Relaxed structures: P63/mmc InGaO3(11-20) on Cmcm Sr2Ta2O7(010)

1 cell of InGaO3(11-20) on 3 of Sr2Ta2O7(010), with [1-100] along [001]; the film is strained by −1.1% and −1.4% in the plane and +1.4% along its normal. The learned potential PET-MAD placed the film on the substrate, for up to three pairs of terminations. DFT then relaxed up to 6 Å on each side of the interface, with the rest of the substrate held and the rest of the film rigid, and the same atoms of each slab alone.

The interface (22 Ga, 22 In, 150 O, 24 Sr and 24 Ta atoms), relaxed in r2SCAN+rVV10:
242
Lattice="0 5.6893 0 -11.8646 0 0 0 0 57.6" pbc="T T F"
O -9.886 2.858 6.814
O -5.931 2.858 6.814
O -1.976 2.858 6.814
O -9.887 5.657 6.826
O -5.932 5.657 6.826
O -1.977 5.657 6.826
Sr -7.91 4.257 7.32
Sr -3.955 4.257 7.32
Sr 0 4.257 7.32
Ta -9.885 1.418 7.933
Ta -5.931 1.418 7.933
Ta -1.976 1.418 7.933
O -7.909 1.422 8.296
O -3.954 1.422 8.296
O 0 1.422 8.296
O -9.888 0.03 9.663
O -5.933 0.03 9.663
O -1.978 0.03 9.663
O -9.89 2.824 9.655
O -5.935 2.824 9.655
O -1.98 2.824 9.655
Sr -11.859 1.424 10.899
Sr -7.904 1.424 10.899
Sr -3.95 1.424 10.899
Ta -9.882 4.268 10.887
Ta -5.928 4.268 10.887
Ta -1.973 4.268 10.887
O -7.91 4.267 11.096
O -3.955 4.267 11.096
O 0 4.267 11.096
O -9.887 0 12.377
O -5.932 0 12.377
O -1.977 0 12.377
O -9.887 2.845 12.377
O -5.932 2.845 12.377
O -1.977 2.845 12.377
O -7.91 1.422 13.659
O -3.955 1.422 13.659
O 0 1.422 13.659
Sr -7.91 4.267 13.832
Sr -3.955 4.267 13.832
Sr 0 4.267 13.832
Ta -9.887 1.422 13.874
Ta -5.932 1.422 13.874
Ta -1.977 1.422 13.874
O -9.887 2.893 15.082
O -5.932 2.893 15.082
O -1.977 2.893 15.082
O -9.887 5.641 15.082
O -5.932 5.641 15.082
O -1.977 5.641 15.082
O -7.91 4.267 16.442
O -3.955 4.267 16.442
O 0 4.267 16.442
Ta -9.887 4.267 16.728
Ta -5.932 4.267 16.728
Ta -1.977 4.267 16.728
O -9.887 2.907 17.999
O -5.932 2.907 17.999
O -1.977 2.907 17.999
O -9.887 5.627 17.999
O -5.932 5.627 17.999
O -1.977 5.627 17.999
Sr -7.91 1.422 18.165
Sr -3.955 1.422 18.165
Sr 0 1.422 18.165
Sr -9.887 4.267 20.181
Sr -5.932 4.267 20.181
Sr -1.977 4.267 20.181
O -7.91 0.062 20.347
O -3.955 0.062 20.347
O 0 0.062 20.347
O -7.91 2.783 20.347
O -3.955 2.783 20.347
O 0 2.783 20.347
Ta -7.91 1.422 21.619
Ta -3.955 1.422 21.619
Ta 0 1.422 21.619
O -9.887 1.422 21.905
O -5.932 1.422 21.905
O -1.977 1.422 21.905
O -7.91 0.048 23.265
O -3.955 0.048 23.265
O 0 0.048 23.265
O -7.91 2.796 23.265
O -3.955 2.796 23.265
O 0 2.796 23.265
Sr -9.887 1.422 24.515
Sr -5.932 1.422 24.515
Sr -1.977 1.422 24.515
Ta -7.91 4.267 24.473
Ta -3.955 4.267 24.473
Ta 0 4.267 24.473
O -9.887 4.267 24.688
O -5.932 4.267 24.688
O -1.977 4.267 24.688
O -7.91 0 25.97
O -3.955 0 25.97
O 0 0 25.97
O -7.91 2.845 25.97
O -3.955 2.845 25.97
O 0 2.845 25.97
O -9.89 1.398 27.254
O -5.93 1.39 27.259
O -1.977 1.514 27.279
Sr -1.973 4.231 27.382
Sr -9.874 4.288 27.436
Sr -5.95 4.293 27.434
Ta -11.862 1.421 27.479
Ta -7.91 1.45 27.469
Ta -3.956 1.425 27.474
O -3.872 5.516 28.54
O -0.072 5.508 28.538
O -7.909 2.942 28.647
O -7.925 0.011 28.698
O -11.734 2.77 28.805
O -4.079 2.791 28.782
O -1.972 3.92 30.133
O -9.903 4.479 30.067
O -5.919 4.521 30.061
Ta -3.926 4.394 30.312
Ta -0.028 4.398 30.337
Ta -7.907 4.355 30.394
O -0.259 0.307 31.142
O -3.665 0.278 31.161
Sr -9.927 1.419 31.187
Sr -5.902 1.373 31.301
O -7.903 2.826 31.408
O -7.921 0.017 31.621
O -4.23 3.212 31.788
Sr -1.961 1.942 31.879
O -11.616 3.263 31.853
O -9.899 1.631 33.662
O -6.185 1.909 33.722
O -2.346 3.362 33.904
In -4.779 3.612 33.862
In -10.767 3.682 33.868
O -0.303 5.4 33.897
O -3.913 5.57 33.898
Ga -8.06 2.013 33.972
O -8.467 3.805 33.954
Ga -2.103 5.186 34.196
O -0.16 2.724 35.417
O -6.126 4.554 35.364
In -11.106 0.821 35.452
In -5.208 0.789 35.451
O -7.976 0.908 35.543
Ga -8.097 4.7 35.522
O -4.107 2.605 35.626
Ga -2.134 2.575 35.589
O -2.063 0.718 35.65
O -10.055 4.72 35.665
O -6.158 1.728 37.228
O -10.023 1.785 37.179
Ga -8.097 1.804 37.234
In -5.192 3.647 37.202
O -2.093 3.582 37.199
In -11.09 3.669 37.222
O -8.014 3.729 37.195
O -4.111 5.514 37.197
Ga -2.168 5.496 37.293
O -0.23 5.563 37.266
In -11.053 0.815 38.899
O -8.088 0.841 38.9
In -5.121 0.814 38.898
O -2.155 0.786 38.898
O -4.094 2.733 38.899
Ga -2.155 2.699 38.898
O -0.216 2.707 38.899
O -10.027 4.612 38.9
Ga -8.087 4.617 38.9
O -6.148 4.585 38.898
O -6.148 1.741 40.582
O -10.027 1.767 40.584
Ga -8.087 1.772 40.584
O -2.155 3.631 40.582
In -11.053 3.659 40.583
O -8.088 3.686 40.584
In -5.121 3.659 40.583
Ga -2.155 5.543 40.582
O -4.094 5.578 40.583
O -0.216 5.552 40.583
In -11.053 0.815 42.268
O -8.088 0.841 42.269
In -5.121 0.814 42.267
O -2.155 0.786 42.266
O -4.094 2.733 42.267
Ga -2.155 2.699 42.266
O -0.216 2.707 42.268
O -10.027 4.612 42.268
Ga -8.087 4.617 42.268
O -6.148 4.585 42.267
O -6.148 1.741 43.951
O -10.027 1.767 43.953
Ga -8.087 1.772 43.953
O -2.155 3.631 43.951
In -11.053 3.659 43.952
O -8.088 3.686 43.953
In -5.121 3.659 43.951
Ga -2.155 5.543 43.951
O -4.094 5.578 43.952
O -0.216 5.552 43.952
In -11.053 0.815 45.637
O -8.088 0.841 45.637
In -5.121 0.814 45.636
O -2.155 0.786 45.635
O -4.094 2.733 45.636
Ga -2.155 2.699 45.635
O -0.216 2.707 45.636
O -10.027 4.612 45.637
Ga -8.087 4.617 45.637
O -6.148 4.585 45.636
O -6.16 1.734 47.287
Ga -8.1 1.817 47.281
In -5.178 3.646 47.301
O -2.079 3.583 47.336
In -11.112 3.671 47.297
O -8.017 3.733 47.338
Ga -2.169 5.5 47.28
O -0.23 5.58 47.289
O -10.033 1.797 47.353
O -4.102 5.525 47.352
O -4.092 2.567 48.826
O -10.024 4.748 48.823
O -2.032 0.689 48.981
O -7.961 0.937 48.981
Ga -2.137 2.582 48.993
Ga -8.07 4.734 48.994
In -11.137 0.821 49.107
In -5.206 0.806 49.108
O -0.184 2.727 49.093
O -6.115 4.587 49.094
Ga -8.044 2.103 50.479
Ga -2.111 5.212 50.48
O -2.476 3.395 50.645
In -4.766 3.622 50.561
In -10.7 3.696 50.56
O -8.411 3.92 50.647
O -6.172 2.041 50.738
O -0.241 5.276 50.736
O -9.905 1.756 50.758
O -3.971 5.559 50.757

The strained slab of P63/mmc InGaO3(11-20) alone (22 Ga, 22 In and 66 O atoms), relaxed in r2SCAN+rVV10:
110
Lattice="0 5.6893 0 -11.8646 0 0 0 0 30.24" pbc="T T F"
O -9.906 1.763 6.646
O -6.177 2.045 6.648
O -0.245 5.286 6.648
O -3.974 5.567 6.646
O -2.476 3.41 6.744
O -8.409 3.921 6.745
In -4.771 3.625 6.834
In -10.704 3.705 6.836
Ga -8.047 2.109 6.908
Ga -2.115 5.222 6.907
In -11.149 0.83 8.285
In -5.217 0.812 8.284
O -0.185 2.746 8.294
O -6.118 4.585 8.293
O -2.018 0.701 8.403
O -7.949 0.94 8.404
Ga -2.138 2.591 8.391
Ga -8.072 4.74 8.393
O -4.09 2.575 8.561
O -10.023 4.756 8.562
O -10.027 1.798 10.03
O -2.083 3.591 10.049
O -8.019 3.741 10.05
O -4.095 5.537 10.03
O -6.164 1.743 10.102
Ga -8.1 1.822 10.105
In -11.106 3.677 10.093
In -5.173 3.655 10.088
Ga -2.167 5.509 10.104
O -0.233 5.587 10.101
In -11.052 0.823 11.752
O -8.087 0.849 11.753
In -5.12 0.822 11.751
O -2.154 0.794 11.75
O -4.093 2.741 11.752
Ga -2.154 2.707 11.75
O -0.215 2.715 11.752
O -10.026 4.62 11.752
Ga -8.086 4.625 11.752
O -6.147 4.593 11.751
O -6.147 1.749 13.435
O -10.026 1.775 13.437
Ga -8.086 1.78 13.437
O -2.154 3.639 13.435
In -11.052 3.667 13.436
O -8.087 3.694 13.437
In -5.12 3.667 13.435
O -4.093 5.586 13.436
Ga -2.154 5.551 13.435
O -0.215 5.56 13.436
In -11.052 0.823 15.121
O -8.087 0.849 15.121
In -5.12 0.822 15.12
O -2.154 0.794 15.119
O -4.093 2.741 15.12
Ga -2.154 2.707 15.119
O -0.215 2.715 15.121
O -10.026 4.62 15.121
Ga -8.086 4.625 15.121
O -6.147 4.593 15.12
O -6.147 1.749 16.804
O -10.026 1.775 16.806
Ga -8.086 1.78 16.806
O -2.154 3.639 16.804
In -11.052 3.667 16.805
O -8.087 3.694 16.806
In -5.12 3.667 16.804
O -4.093 5.586 16.805
Ga -2.154 5.551 16.804
O -0.215 5.56 16.805
In -11.052 0.823 18.489
O -8.087 0.849 18.49
In -5.12 0.822 18.489
O -2.154 0.794 18.488
O -4.093 2.741 18.489
Ga -2.154 2.707 18.488
O -0.215 2.715 18.489
O -10.026 4.62 18.49
Ga -8.086 4.625 18.49
O -6.147 4.593 18.488
O -6.159 1.742 20.14
Ga -8.099 1.825 20.134
In -11.111 3.679 20.15
Ga -2.168 5.508 20.132
O -0.23 5.588 20.141
O -10.032 1.805 20.206
O -2.078 3.591 20.189
O -8.016 3.741 20.19
In -5.177 3.654 20.154
O -4.101 5.532 20.205
O -4.091 2.575 21.679
O -10.024 4.756 21.676
O -2.031 0.697 21.834
O -7.961 0.945 21.833
Ga -2.136 2.59 21.846
Ga -8.07 4.742 21.847
O -0.183 2.735 21.946
O -6.114 4.595 21.947
In -11.136 0.829 21.96
In -5.205 0.814 21.961
Ga -8.043 2.111 23.332
Ga -2.11 5.22 23.333
In -4.765 3.63 23.414
In -10.699 3.704 23.413
O -2.475 3.402 23.498
O -8.41 3.928 23.5
O -9.904 1.764 23.61
O -6.171 2.049 23.591
O -0.24 5.284 23.589
O -3.97 5.567 23.61
